Relaxed surfaces of ScTi2N3 (Immm)

Miller indices refer to the conventional cell with roughly a = 3.1 Å, b = 9.2 Å, c = 4.3 Å. A slab's termination, or an adsorbate's site, needn't be the most stable one. Unless it was free, the lattice is the bulk crystal's, which may come from another functional.

A (001) slab (12 N, 4 Sc and 8 Ti atoms), relaxed in r2SCAN:
24
Lattice="3.0442 0 0 0 9.1389 0 0 0 21.3821" pbc="T T F"
N 0 0 7.45
N 0 2.958 7.45
Sc 1.522 4.569 7.435
N 0 6.181 7.45
Ti 1.522 1.499 7.631
Ti 1.522 7.64 7.631
N 1.522 4.569 9.529
N 1.522 1.564 9.593
Ti 0 3.068 9.641
Ti 0 6.071 9.641
N 1.522 7.575 9.593
Sc 0 0 9.677
Ti 1.522 1.501 11.741
Sc 1.522 4.569 11.705
Ti 1.522 7.638 11.741
N 0 3.005 11.789
N 0 6.133 11.789
N 0 0 11.853
Ti 0 3.071 13.751
Ti 0 6.068 13.751
Sc 0 0 13.947
N 1.522 1.611 13.932
N 1.522 4.569 13.932
N 1.522 7.527 13.932

A (001) slab with H added as an adsorbate (1 H, 24 N, 8 Sc and 16 Ti atoms), relaxed in r2SCAN with the first 24 atoms held:
49
Lattice="6.0885 0 0 0 9.1389 0 0 0 21.3821" pbc="T T F"
N 0 0 6.2
N 3.044 0 6.2
N 0 2.958 6.2
N 3.044 2.958 6.2
Sc 1.522 4.569 6.185
Sc 4.566 4.569 6.185
N 0 6.181 6.2
N 3.044 6.181 6.2
Ti 1.522 1.499 6.381
Ti 4.566 1.499 6.381
Ti 1.522 7.64 6.381
Ti 4.566 7.64 6.381
N 1.522 1.564 8.343
N 4.566 1.564 8.343
N 1.522 4.569 8.279
N 4.566 4.569 8.279
N 1.522 7.575 8.343
N 4.566 7.575 8.343
Sc 0 0 8.427
Sc 3.044 0 8.427
Ti 0 3.068 8.391
Ti 3.044 3.068 8.391
Ti 0 6.071 8.391
Ti 3.044 6.071 8.391
Sc 1.522 4.569 10.445
Sc 4.566 4.569 10.446
Ti 1.522 1.473 10.513
Ti 4.566 1.487 10.522
N 0.002 3.004 10.534
N 3.042 3.004 10.534
N 0.002 6.135 10.534
N 3.042 6.135 10.534
Ti 1.522 7.666 10.513
Ti 4.566 7.652 10.522
N 3.045 0 10.637
N 6.088 0 10.637
Ti 0.003 3.074 12.491
Ti 3.041 3.074 12.491
Ti 0.003 6.065 12.491
Ti 3.041 6.065 12.491
N 4.566 1.678 12.562
N 4.566 7.461 12.562
N 1.522 1.614 12.702
N 1.522 4.569 12.66
N 4.566 4.569 12.668
N 1.522 7.525 12.702
Sc 3.1 0 12.861
Sc 6.033 0 12.861
H 4.566 0 14.385

A (001) slab with H added as an adsorbate (1 H, 24 N, 8 Sc and 16 Ti atoms), relaxed in r2SCAN with the first 24 atoms held:
49
Lattice="6.0885 0 0 0 9.1389 0 0 0 21.3821" pbc="T T F"
N 0 0 6.2
N 3.044 0 6.2
N 0 2.958 6.2
N 3.044 2.958 6.2
Sc 1.522 4.569 6.185
Sc 4.566 4.569 6.185
N 0 6.181 6.2
N 3.044 6.181 6.2
Ti 1.522 1.499 6.381
Ti 4.566 1.499 6.381
Ti 1.522 7.64 6.381
Ti 4.566 7.64 6.381
N 1.522 1.564 8.343
N 4.566 1.564 8.343
N 1.522 4.569 8.279
N 4.566 4.569 8.279
N 1.522 7.575 8.343
N 4.566 7.575 8.343
Sc 0 0 8.427
Sc 3.044 0 8.427
Ti 0 3.068 8.391
Ti 3.044 3.068 8.391
Ti 0 6.071 8.391
Ti 3.044 6.071 8.391
Ti 1.501 1.521 10.51
Ti 4.587 1.521 10.51
N 0 2.993 10.515
N 3.044 3.004 10.549
Sc 1.506 4.547 10.466
Sc 4.583 4.547 10.466
N 0 6.132 10.548
N 3.044 6.129 10.542
Ti 1.52 7.639 10.491
Ti 4.569 7.639 10.491
N 0 0.002 10.607
N 3.044 0 10.599
Ti 3.044 3.062 12.518
Ti 0 6.081 12.513
Ti 3.044 6.06 12.497
N 1.537 1.604 12.643
N 4.551 1.604 12.643
Sc 0 0.016 12.714
N 1.533 4.581 12.675
N 4.556 4.581 12.675
N 1.518 7.53 12.671
N 4.57 7.53 12.671
Sc 3.044 9.133 12.694
Ti 0 3.103 12.755
H 0 3.021 14.507

A (001) slab with H added as an adsorbate (1 H, 24 N, 8 Sc and 16 Ti atoms), relaxed in r2SCAN with the first 24 atoms held:
49
Lattice="6.0885 0 0 0 9.1389 0 0 0 21.3821" pbc="T T F"
N 0 0 6.2
N 3.044 0 6.2
N 0 2.958 6.2
N 3.044 2.958 6.2
Sc 1.522 4.569 6.185
Sc 4.566 4.569 6.185
N 0 6.181 6.2
N 3.044 6.181 6.2
Ti 1.522 1.499 6.381
Ti 4.566 1.499 6.381
Ti 1.522 7.64 6.381
Ti 4.566 7.64 6.381
N 1.522 1.564 8.343
N 4.566 1.564 8.343
N 1.522 4.569 8.279
N 4.566 4.569 8.279
N 1.522 7.575 8.343
N 4.566 7.575 8.343
Sc 0 0 8.427
Sc 3.044 0 8.427
Ti 0 3.068 8.391
Ti 3.044 3.068 8.391
Ti 0 6.071 8.391
Ti 3.044 6.071 8.391
Ti 1.502 1.479 10.515
Ti 4.586 1.479 10.515
N 0 3.003 10.544
N 3.044 3.002 10.539
Sc 1.519 4.569 10.453
Sc 4.569 4.569 10.453
N 0 6.136 10.544
N 3.044 6.136 10.539
Ti 1.502 7.66 10.515
Ti 4.586 7.66 10.515
N 0 0 10.609
N 3.044 0 10.62
Ti 0 3.069 12.509
Ti 3.044 3.068 12.496
Ti 0 6.07 12.509
Ti 3.044 6.071 12.496
N 1.534 1.628 12.639
N 4.555 1.628 12.639
N 1.534 7.511 12.639
N 4.555 7.511 12.639
Sc 3.044 0 12.746
N 1.521 4.569 12.667
N 4.567 4.569 12.667
Sc 0 0 12.927
H 0 0 14.823
